Relaxed structures from a DFT study of these cases:
- an O vacancy with added N near the interface of amorphous HfO2 on amorphous In3GaZn2O8
- an O vacancy near the interface of amorphous HfO2 on amorphous In3GaZn2O8

They can include metastable forms and reference structures, such as a clean host or a free molecule. Learned potentials proposed many of the starting structures, and made any amorphous part.

A periodic cell (Ga10Hf40In30NO159Zn20, charge +2, net moment 1 μB), relaxed in HSE06:
260
Lattice="11 0 0 0 11 0 0 0 26.6804" pbc="T T T"
N 7.892 1.182 0.072
O 6.091 8.437 0.129
In 1.649 9.267 0.216
O 4.333 5.75 0.315
O 4.481 0.138 0.601
O 3.396 8.276 0.645
O 7.326 0.141 0.696
Ga 0.785 4.118 0.729
O 10.418 5.499 0.902
In 9.671 1.899 1.062
O 0.248 7.86 1.128
Zn 4.921 1.908 1.184
O 7.039 5.354 1.402
Zn 6.792 7.348 1.622
In 9.803 9.384 1.805
O 1.873 5.105 1.932
O 0.788 10.3 1.862
O 0.513 2.68 1.961
In 4.603 9.565 1.952
In 3.603 6.525 2.057
O 8.61 7.657 2.249
Zn 5.894 4.172 2.393
In 8.848 5.31 2.391
Ga 0.665 6.486 2.38
O 9.211 0.286 2.506
In 1.729 1.045 2.488
O 3.463 2.195 2.568
Zn 7.246 0.512 2.69
O 6.297 2.318 2.662
O 9.102 3.239 2.823
O 5.228 7.702 2.792
O 2.063 7.382 3.192
O 3.056 10.444 3.162
Zn 3.001 3.902 3.343
O 4.577 5.092 3.413
O 5.752 10.61 3.493
O 10.481 5.907 3.654
In 1.531 9.205 3.844
Zn 4.292 0.901 3.914
O 10.363 9.163 3.954
Zn 7.707 2.629 4.07
In 10.934 3.564 4.071
O 0.603 1.357 4.33
O 7.824 5.612 4.264
In 9.091 7.474 4.531
In 9.878 0.147 4.585
In 5.641 6.599 4.713
O 1.814 4.054 4.804
O 7.907 0.709 4.886
O 7.135 8.092 4.929
In 6.546 9.93 5.399
O 3.436 1.321 5.542
O 9.721 3.709 5.689
O 3.733 6.927 5.702
O 7.022 3.129 5.785
Ga 8.012 4.724 5.929
O 1.799 9.268 5.871
In 1.497 1.134 6.31
In 2.552 5.278 6.317
O 6.24 5.542 6.388
O 4.682 9.724 6.373
O 10.615 0.051 6.535
O 9.785 7.911 6.468
Ga 3.314 8.467 6.62
Ga 4.201 0.416 6.981
In 7.572 1.45 7.015
Zn 5.449 3.602 6.954
Zn 0.193 9.138 6.985
O 7.438 10.388 7.21
O 5.519 1.574 7.433
O 8.744 5.312 7.527
O 0.95 5.539 7.525
O 3.78 4.263 7.565
In 10.528 3.983 7.706
O 0.822 2.27 7.94
Ga 9.1 7.066 7.917
O 2.673 0.287 7.95
O 9.065 2.314 8.086
Zn 6.334 6.067 8.214
O 2.846 8.083 8.349
In 10.273 0.58 8.592
O 7.5 7.583 8.736
O 6.303 4.084 8.837
O 0.428 9.753 8.854
Zn 1.434 6.729 9.033
In 7.001 9.665 9.103
O 10.359 7.044 9.272
Zn 2.099 1.947 9.395
Zn 5.404 1.323 9.467
In 4.291 4.462 9.615
In 2.556 9.78 9.566
O 4.992 10.392 9.58
O 7.278 1.269 9.707
O 9.006 10.054 9.744
In 8.002 3.383 9.766
O 10.025 4.241 9.81
O 3.962 2.448 9.911
O 5.264 6.41 9.868
O 2.643 5.671 10.277
Ga 10.461 8.803 10.271
O 10.411 1.203 10.534
O 1.274 8.044 10.723
O 2.293 0.448 10.764
Ga 9.789 5.917 10.777
In 6.998 7.062 11.013
In 3.778 7.194 11.14
In 8.496 0.596 11.245
O 1.642 2.967 11.208
O 8.001 5.274 11.165
O 6.612 9.069 11.162
O 9.148 7.668 11.338
In 10.602 3.037 11.587
O 3.531 9.148 11.567
Ga 5.134 10.121 11.55
O 8.506 2.708 11.769
Zn 0.733 0.383 11.856
In 3.557 1.91 11.944
O 4.05 4.073 12.098
In 2.031 4.79 12.118
O 10.785 9.695 12.107
O 5.421 0.874 12.22
O 10.873 5.246 12.168
O 5.403 6.76 12.567
In 1.323 8.34 12.798
Zn 8.056 4.222 12.898
O 8.039 10.694 13.005
In 9.117 8.804 13.097
O 10.842 1.531 13.165
O 2.606 6.611 13.183
Ga 4.991 5.094 13.261
O 2.647 1.008 13.599
O 5.2 9.846 13.67
O 6.405 4.092 13.791
O 10.702 7.508 13.871
O 1.25 3.953 13.962
Zn 5.877 8.05 14.015
O 7.735 7.74 14.104
Hf 6.385 0.382 14.201
O 9.207 4.614 14.403
Hf 10.985 5.598 14.359
Zn 3.392 10.361 14.363
Zn 9.822 0.742 14.69
Hf 1.214 2.05 14.679
O 2.235 8.773 14.692
O 4.349 5.289 15.005
O 5.244 1.914 15.081
Hf 3.182 6.984 15.32
O 8.127 0.373 15.377
O 0.55 10.991 15.4
Zn 8.301 6.708 15.561
O 10.455 2.439 15.66
O 4.914 7.985 15.714
Hf 5.857 3.877 15.752
O 1.513 5.941 15.802
O 2.509 2.356 16.225
O 5.886 10.73 16.179
O 7.523 2.768 16.346
O 10.026 5.939 16.251
Hf 9.263 3.863 16.403
O 7.017 5.397 16.39
O 3.185 10.665 16.354
Hf 1.377 9.738 16.65
Hf 4.385 1.2 16.807
O 7.679 7.905 17.078
Hf 7.866 0.884 17.284
O 2.561 7.797 17.298
O 10.863 8.255 17.326
Hf 5.884 8.931 17.263
O 4.701 3.401 17.355
O 0.187 4.102 17.568
Hf 0.649 6.361 17.61
O 9.592 10.648 17.648
Hf 2.051 3.268 17.908
O 8.688 4.611 18.212
O 5.989 1.262 18.263
O 9.272 2.022 18.267
Hf 9.122 8.78 18.312
Hf 7.119 5.973 18.356
O 5.347 7.282 18.393
O 7.319 10.044 18.477
O 1.408 10.599 18.501
O 3.409 1.836 18.67
O 2.231 5.162 18.681
O 4.675 9.758 18.762
O 0.907 2.086 19.07
Hf 3.548 8.031 19.167
Hf 10.544 0.496 19.259
Hf 5.243 2.942 19.395
Hf 10.121 3.626 19.391
O 6.138 4.696 19.431
O 10.732 5.843 19.495
O 8.4 7.144 19.468
O 1.514 7.689 19.745
O 10.183 9.364 19.933
Hf 2.648 0.535 20.068
Hf 6.253 10.956 20.109
O 6.835 2.176 20.454
Hf 1.585 5.744 20.59
O 3.702 6.577 20.573
O 4.589 1.022 20.736
O 9.925 1.918 20.699
O 8.789 4.439 20.727
O 2.997 9.558 20.753
O 0.781 0.096 20.99
O 0.569 3.972 20.99
O 8.032 10.818 20.988
O 4.332 3.654 21.104
Hf 9.374 6.309 21.101
Hf 0.79 9.014 21.205
O 2.362 1.892 21.636
O 5.892 9.58 21.643
Hf 7.51 3.382 21.849
O 0.179 6.954 21.885
Hf 0.411 2.117 22.017
O 8.074 7.569 22.023
Hf 4.454 5.48 22.134
O 6.472 5.089 22.368
Hf 8.048 9.529 22.427
O 2.344 5.604 22.482
Hf 4.129 2.171 22.635
Hf 4.115 9.169 22.615
O 10.128 9.377 22.743
O 2.057 8.564 22.862
O 8.949 5.384 23.047
O 4.048 0.108 23.149
O 6.194 2.265 23.155
O 8.852 2.601 23.21
O 4.888 7.27 23.153
O 0.506 0.69 23.647
O 4.134 4.082 23.615
Hf 7.285 6.507 23.683
Hf 1.432 6.852 23.735
O 0.411 3.213 23.775
O 7.123 8.539 24.149
O 8.489 10.822 24.189
Hf 9.729 4.176 24.477
Hf 7.496 1.703 24.562
O 3.229 1.978 24.623
Hf 10.475 10.253 24.564
O 4.06 9.166 24.767
O 0.023 5.855 24.857
O 5.857 5.858 25.045
O 2.895 6.327 25.006
O 6.099 0.231 25.053
Hf 4.015 0.157 25.235
O 0.479 8.462 25.188
Hf 1.094 1.874 25.255
O 8.007 3.493 25.396
O 8.464 6.305 25.428
Hf 3.809 4.269 25.575
Hf 4.555 7.347 25.588
Hf 7.252 9.696 25.748
O 2.071 0.028 25.892
O 10.604 0.641 26.107
O 10.579 3.198 26.21
Hf 10.111 7.077 26.177
O 2.115 3.498 26.291
Zn 6.761 4.648 26.296
O 9.176 9.096 26.318
O 5.25 3.228 26.499

A periodic cell (Ga10Hf40In30NO159Zn20, charge +1), relaxed in HSE06:
260
Lattice="11 0 0 0 11 0 0 0 26.6804" pbc="T T T"
O 5.165 3.382 0.08
In 1.637 9.267 0.225
O 4.324 5.854 0.298
O 4.465 0.107 0.625
Ga 0.807 4.098 0.742
O 3.412 8.332 0.68
O 10.455 5.41 0.948
O 0.398 7.79 1.08
Zn 4.807 1.863 1.217
In 9.437 2.116 1.195
O 7.395 9.874 1.313
O 7.022 5.421 1.385
Zn 6.857 7.497 1.444
O 8.821 7.489 1.592
In 9.533 9.545 1.717
O 0.59 10.309 1.793
O 1.921 5.083 1.942
O 0.431 2.716 2.004
Zn 5.731 4.147 1.996
In 4.656 9.564 1.985
In 3.616 6.569 2.069
In 1.6 1.03 2.444
O 6.407 2.268 2.407
In 8.816 5.407 2.379
Ga 0.691 6.459 2.363
Zn 7.133 0.397 2.455
O 9.154 0.488 2.602
O 3.373 2.156 2.593
O 5.31 7.699 2.744
O 9.013 3.348 2.876
O 2.922 10.414 3.074
O 2.065 7.356 3.247
Zn 3.013 3.913 3.335
O 4.623 5.056 3.325
O 5.637 10.693 3.561
O 10.478 5.982 3.666
In 1.387 9.182 3.749
Zn 4.109 0.827 3.938
O 10.204 9.165 3.877
Zn 7.524 2.538 3.987
In 10.916 3.585 4.064
O 0.561 1.359 4.343
O 7.888 5.717 4.298
In 9.806 0.176 4.596
In 5.725 6.584 4.621
In 9.17 7.465 4.677
O 1.806 4.071 4.795
O 7.203 8.166 4.809
O 7.844 0.723 4.969
In 6.531 9.958 5.376
O 3.377 1.352 5.577
O 7.007 3.152 5.739
O 9.745 3.741 5.709
O 3.783 6.927 5.658
O 1.757 9.255 5.785
Ga 8.036 4.714 5.906
In 1.448 1.145 6.308
In 2.562 5.309 6.278
O 4.651 9.745 6.349
O 6.266 5.576 6.357
O 10.584 0.044 6.544
Ga 3.291 8.472 6.533
O 9.825 7.94 6.566
Zn 5.453 3.629 6.913
Ga 4.175 0.427 6.98
In 7.546 1.454 7.004
Zn 0.252 9.165 7.021
O 7.384 10.379 7.234
O 5.494 1.593 7.428
O 3.792 4.295 7.536
O 8.746 5.32 7.523
O 0.968 5.537 7.518
In 10.533 3.993 7.713
O 2.648 0.284 7.955
O 0.795 2.264 7.959
Ga 9.105 7.054 7.97
O 9.037 2.318 8.085
Zn 6.321 6.076 8.188
O 2.795 8.104 8.271
In 10.241 0.581 8.596
O 6.302 4.095 8.821
O 7.497 7.57 8.761
O 0.427 9.773 8.885
Zn 1.448 6.731 9.018
In 6.986 9.66 9.112
O 10.376 7.03 9.305
Zn 2.091 1.925 9.395
Zn 5.39 1.321 9.454
In 4.285 4.465 9.584
In 2.572 9.771 9.558
O 4.966 10.392 9.593
O 7.26 1.274 9.725
In 7.992 3.382 9.765
O 10.02 4.237 9.818
O 8.996 10.048 9.756
O 3.951 2.454 9.905
O 5.253 6.415 9.858
O 2.642 5.664 10.275
Ga 10.468 8.804 10.284
O 10.399 1.196 10.541
O 1.293 8.044 10.721
O 2.3 0.437 10.773
Ga 9.791 5.91 10.798
In 6.995 7.055 11.006
O 1.635 2.955 11.212
O 8 5.269 11.174
In 3.778 7.177 11.16
O 6.598 9.061 11.161
In 8.482 0.593 11.253
O 9.146 7.665 11.347
In 10.596 3.028 11.594
O 3.531 9.135 11.579
Ga 5.126 10.118 11.561
O 8.501 2.706 11.776
Zn 0.733 0.379 11.853
In 3.557 1.907 11.941
O 4.046 4.063 12.109
In 2.03 4.779 12.118
O 10.793 9.686 12.112
O 5.42 0.871 12.227
O 10.875 5.235 12.18
O 5.409 6.745 12.569
In 1.337 8.337 12.8
Zn 8.063 4.22 12.911
O 8.035 10.678 13.006
In 9.125 8.797 13.105
O 10.848 1.522 13.172
O 2.61 6.598 13.184
Ga 4.991 5.081 13.269
O 2.657 1.005 13.604
O 5.206 9.839 13.67
O 6.409 4.085 13.796
O 10.714 7.5 13.874
O 1.258 3.947 13.97
Zn 5.886 8.042 14.011
O 7.742 7.725 14.102
Hf 6.388 0.378 14.208
O 9.217 4.609 14.413
Hf 10.997 5.593 14.377
Zn 3.4 10.358 14.373
Zn 9.836 0.734 14.707
Hf 1.225 2.042 14.687
O 2.249 8.764 14.691
O 4.355 5.284 15.013
O 5.252 1.913 15.085
Hf 3.189 6.979 15.332
O 8.133 0.371 15.375
O 0.566 10.982 15.4
Zn 8.312 6.692 15.56
O 10.467 2.432 15.669
O 4.925 7.977 15.707
Hf 5.869 3.871 15.763
O 1.522 5.935 15.819
O 2.517 2.352 16.232
O 5.886 10.727 16.174
O 7.535 2.762 16.346
O 10.037 5.929 16.263
Hf 9.276 3.857 16.421
O 7.031 5.389 16.393
O 3.196 10.663 16.358
Hf 1.39 9.729 16.661
Hf 4.394 1.202 16.816
O 7.684 7.895 17.065
Hf 7.878 0.88 17.288
O 2.586 7.793 17.299
O 10.878 8.246 17.317
Hf 5.891 8.924 17.259
O 4.714 3.394 17.357
O 0.193 4.09 17.582
Hf 0.665 6.354 17.641
O 9.604 10.65 17.631
Hf 2.054 3.262 17.919
O 8.694 4.601 18.223
O 6 1.261 18.269
O 9.279 2.018 18.273
Hf 9.128 8.78 18.292
Hf 7.135 5.972 18.36
O 5.358 7.273 18.39
O 7.325 10.038 18.444
O 1.422 10.588 18.499
O 3.423 1.839 18.678
O 2.247 5.152 18.688
O 4.694 9.745 18.764
O 0.926 2.064 19.076
Hf 3.57 8.011 19.183
Hf 10.55 0.483 19.266
Hf 5.253 2.948 19.418
Hf 10.122 3.616 19.416
O 6.14 4.7 19.419
O 10.737 5.819 19.505
O 8.421 7.147 19.457
O 1.527 7.659 19.716
O 10.207 9.368 19.886
Hf 2.653 0.543 20.078
Hf 6.245 10.946 20.092
O 6.84 2.198 20.468
Hf 1.593 5.723 20.617
O 3.718 6.571 20.601
O 4.596 1.016 20.743
O 9.946 1.899 20.708
O 8.793 4.429 20.746
O 3.005 9.557 20.746
O 8.02 10.787 20.933
O 0.791 0.078 20.987
O 0.6 3.943 20.983
O 4.365 3.664 21.142
Hf 9.365 6.301 21.122
Hf 0.796 8.987 21.169
O 5.877 9.562 21.634
O 2.387 1.867 21.667
Hf 7.481 3.403 21.893
O 0.19 6.92 21.869
Hf 0.427 2.101 22.035
O 8.02 7.533 22.007
Hf 4.446 5.488 22.201
O 6.47 5.126 22.385
Hf 7.953 9.499 22.403
O 2.34 5.594 22.502
Hf 4.073 9.191 22.631
O 10.113 9.291 22.626
Hf 4.174 2.167 22.674
O 2.03 8.557 22.83
O 8.965 5.405 23.058
O 4.193 0.119 23.207
O 6.236 2.248 23.184
O 8.878 2.659 23.218
O 4.832 7.332 23.195
O 0.553 0.65 23.642
O 4.146 4.056 23.66
Hf 7.308 6.545 23.733
O 0.408 3.222 23.771
Hf 1.399 6.845 23.784
O 8.476 10.78 24.012
O 7.199 8.557 24.201
Hf 10.486 10.105 24.402
Hf 9.715 4.225 24.538
Hf 7.647 1.662 24.582
O 3.202 1.937 24.62
O 3.887 9.21 24.779
O 0.003 5.861 24.918
O 5.801 5.83 24.983
O 2.862 6.279 25.006
O 0.572 8.433 25.148
Hf 1.068 1.906 25.233
Hf 4.005 0.166 25.289
O 6.172 0.373 25.32
O 8.011 3.456 25.474
O 8.468 6.151 25.455
Hf 3.807 4.36 25.616
Hf 4.547 7.405 25.556
O 10.231 0.597 25.849
Hf 7.386 9.804 25.903
O 1.981 0.135 26.012
O 9.325 9.056 26.068
O 10.611 3.125 26.217
Zn 6.889 4.815 26.243
N 8.838 0.827 26.325
O 2.124 3.5 26.282
Hf 10.07 7.102 26.311
O 6.051 8.344 26.552

A periodic cell (Ga10Hf40In30NO159Zn20, charge +1), relaxed in HSE06:
260
Lattice="11 0 0 0 11 0 0 0 26.6804" pbc="T T T"
O 5.218 3.348 0.052
O 6.072 8.549 0.231
In 1.64 9.248 0.212
O 4.312 5.799 0.402
O 4.146 0.093 0.558
Ga 0.74 4.09 0.722
O 3.37 8.265 0.699
O 6.892 0.269 0.779
O 10.374 5.486 0.911
In 9.592 1.793 0.952
Zn 5.021 1.714 1.098
O 0.26 7.825 1.134
O 7.014 5.412 1.407
Zn 6.785 7.396 1.683
In 9.813 9.353 1.828
O 0.778 10.303 1.811
O 0.442 2.629 1.911
O 1.832 5.069 1.939
Zn 5.66 4.123 2.012
In 4.604 9.571 1.95
In 3.559 6.524 2.158
O 8.607 7.65 2.318
In 8.795 5.266 2.408
Ga 0.624 6.444 2.382
O 9.169 0.243 2.489
In 1.715 1.034 2.462
O 3.434 2.173 2.52
Zn 7.226 0.519 2.706
O 6.185 2.314 2.689
O 9.046 3.196 2.807
O 5.199 7.699 2.846
O 3.035 10.43 3.181
Zn 2.995 3.856 3.342
O 1.996 7.339 3.253
O 4.572 5.041 3.371
O 5.719 10.594 3.501
O 10.448 5.855 3.658
Zn 4.299 0.953 3.868
In 1.536 9.195 3.866
Zn 7.568 2.689 4.007
In 10.896 3.53 4.035
O 10.382 9.165 3.971
O 0.58 1.346 4.313
O 7.82 5.596 4.297
In 9.085 7.458 4.535
In 9.849 0.152 4.565
In 5.664 6.52 4.692
O 1.79 4.005 4.8
O 7.874 0.683 4.876
O 7.126 8.054 4.966
In 6.525 9.897 5.386
O 3.428 1.312 5.52
O 9.737 3.706 5.701
O 3.741 6.88 5.703
O 7.026 3.112 5.787
Ga 8.028 4.695 5.941
O 1.807 9.228 5.894
In 1.487 1.152 6.287
In 2.541 5.24 6.297
O 6.234 5.504 6.405
O 4.675 9.7 6.388
O 10.61 0.049 6.522
O 9.787 7.896 6.471
Ga 3.325 8.422 6.622
Ga 4.189 0.403 6.95
In 7.577 1.422 6.974
Zn 5.449 3.585 6.953
Zn 0.188 9.136 6.975
O 7.428 10.364 7.206
O 5.518 1.549 7.42
O 8.738 5.3 7.544
O 0.958 5.525 7.53
O 3.765 4.226 7.561
In 10.528 3.974 7.706
O 2.669 0.297 7.94
O 0.813 2.261 7.939
Ga 9.098 7.057 7.919
O 9.047 2.292 8.084
Zn 6.341 6.053 8.216
O 2.867 8.064 8.363
In 10.273 0.57 8.584
O 7.5 7.573 8.745
O 6.297 4.063 8.846
O 0.433 9.745 8.849
Zn 1.441 6.721 9.028
In 6.998 9.664 9.101
O 10.36 7.031 9.274
Zn 5.398 1.307 9.443
Zn 2.107 1.933 9.381
In 4.287 4.452 9.605
In 2.569 9.779 9.55
O 4.975 10.378 9.591
O 7.267 1.237 9.723
O 9.011 10.039 9.742
In 7.998 3.355 9.763
O 10.021 4.224 9.811
O 3.965 2.437 9.91
O 5.268 6.396 9.871
O 2.647 5.661 10.277
Ga 10.467 8.793 10.267
O 10.41 1.192 10.529
O 1.276 8.034 10.718
O 2.294 0.437 10.759
Ga 9.787 5.904 10.776
In 7.002 7.056 11.012
In 3.782 7.188 11.133
In 8.501 0.577 11.248
O 1.644 2.959 11.203
O 8.001 5.264 11.168
O 6.612 9.064 11.16
O 9.149 7.658 11.34
In 10.603 3.027 11.584
O 3.528 9.139 11.581
Ga 5.133 10.114 11.557
O 8.505 2.694 11.77
Zn 0.736 0.377 11.852
In 3.559 1.904 11.939
O 4.052 4.065 12.102
In 2.034 4.782 12.118
O 10.789 9.689 12.103
O 5.419 0.866 12.233
O 10.875 5.236 12.165
O 5.407 6.757 12.57
In 1.334 8.337 12.791
Zn 8.06 4.212 12.901
O 8.046 10.682 13.012
In 9.125 8.793 13.099
O 10.85 1.527 13.164
O 2.609 6.603 13.18
Ga 4.993 5.09 13.262
O 2.649 1.005 13.594
O 5.21 9.838 13.676
O 6.408 4.093 13.798
O 10.712 7.503 13.865
O 1.256 3.948 13.963
Zn 5.882 8.04 14.029
O 7.741 7.735 14.113
Hf 6.389 0.38 14.207
O 9.219 4.596 14.402
Hf 10.988 5.594 14.36
Zn 3.399 10.36 14.356
Zn 9.829 0.741 14.689
Hf 1.223 2.046 14.685
O 2.243 8.77 14.683
O 4.349 5.29 15.005
O 5.251 1.913 15.091
Hf 3.182 6.985 15.32
O 8.131 0.392 15.377
O 0.551 10.985 15.396
Zn 8.302 6.721 15.586
O 10.468 2.437 15.663
O 4.916 7.985 15.727
Hf 5.861 3.884 15.763
O 1.513 5.945 15.801
O 2.514 2.361 16.23
O 10.026 5.942 16.245
O 5.898 10.73 16.183
O 7.529 2.78 16.347
O 3.188 10.675 16.334
Hf 9.276 3.862 16.408
O 7.004 5.414 16.399
Hf 1.387 9.738 16.651
Hf 4.392 1.197 16.819
O 7.686 7.919 17.094
Hf 7.875 0.896 17.289
O 2.556 7.8 17.29
O 10.86 8.262 17.331
Hf 5.881 8.943 17.28
O 4.703 3.406 17.362
O 0.194 4.118 17.564
Hf 0.65 6.367 17.619
O 9.589 10.656 17.657
Hf 2.062 3.282 17.914
O 8.691 4.626 18.21
O 6.007 1.273 18.264
O 9.283 2.042 18.251
Hf 9.127 8.787 18.335
Hf 7.119 5.983 18.371
O 5.353 7.286 18.408
O 7.322 10.054 18.514
O 1.426 10.614 18.484
O 3.421 1.84 18.675
O 2.231 5.181 18.677
O 4.632 9.763 18.717
O 0.914 2.106 19.059
Hf 3.545 8.027 19.164
Hf 10.571 0.508 19.253
Hf 5.257 2.938 19.407
Hf 10.122 3.65 19.393
O 6.138 4.699 19.433
O 10.728 5.863 19.497
O 8.391 7.156 19.49
O 1.514 7.702 19.741
O 10.201 9.38 19.938
Hf 2.695 0.519 20.076
Hf 6.335 0.002 20.158
O 6.868 2.187 20.451
Hf 1.593 5.77 20.605
O 3.689 6.561 20.575
O 4.627 1.034 20.735
O 9.949 1.932 20.681
O 8.798 4.451 20.741
O 3.032 9.539 20.745
O 0.822 0.101 20.97
O 0.59 3.997 20.966
O 4.376 3.645 21.136
Hf 9.371 6.329 21.13
O 8.091 10.866 21.052
Hf 0.8 9.023 21.225
O 2.399 1.908 21.614
O 5.944 9.631 21.656
Hf 7.512 3.394 21.882
O 0.192 6.955 21.892
Hf 0.444 2.151 21.98
O 8.098 7.628 22.051
Hf 4.461 5.469 22.153
O 6.478 5.082 22.402
O 2.358 5.599 22.501
Hf 8.095 9.578 22.51
Hf 4.167 9.129 22.582
Hf 4.155 2.161 22.66
O 10.199 9.399 22.752
O 2.088 8.539 22.853
O 8.926 5.44 23.049
O 5.065 7.271 22.995
O 4.012 0.076 23.094
O 6.206 2.249 23.154
O 8.855 2.634 23.222
O 0.484 0.773 23.57
O 0.421 3.267 23.736
O 4.159 4.075 23.675
Hf 7.23 6.603 23.672
Hf 1.455 6.85 23.773
O 8.571 10.847 24.202
O 7.188 8.615 24.253
Hf 9.701 4.202 24.459
Hf 7.505 1.681 24.61
O 3.211 1.933 24.635
Hf 10.632 10.282 24.566
O 4.086 9.088 24.714
O 0.024 5.848 24.865
O 6.018 0.255 25.004
O 2.96 6.363 25.015
O 5.818 5.93 25.091
Hf 3.94 0.077 25.169
Hf 1.092 1.944 25.182
O 0.47 8.397 25.179
O 7.981 3.513 25.383
O 8.438 6.275 25.441
O 1.905 10.791 25.535
Hf 3.83 4.351 25.635
Hf 4.59 7.417 25.751
Hf 7.348 9.898 25.878
O 10.665 0.703 26.068
O 10.551 3.215 26.168
O 2.101 3.56 26.248
Hf 10.096 7.069 26.185
Zn 6.925 4.822 26.256
O 9.212 9.081 26.405
N 7.889 0.929 26.639
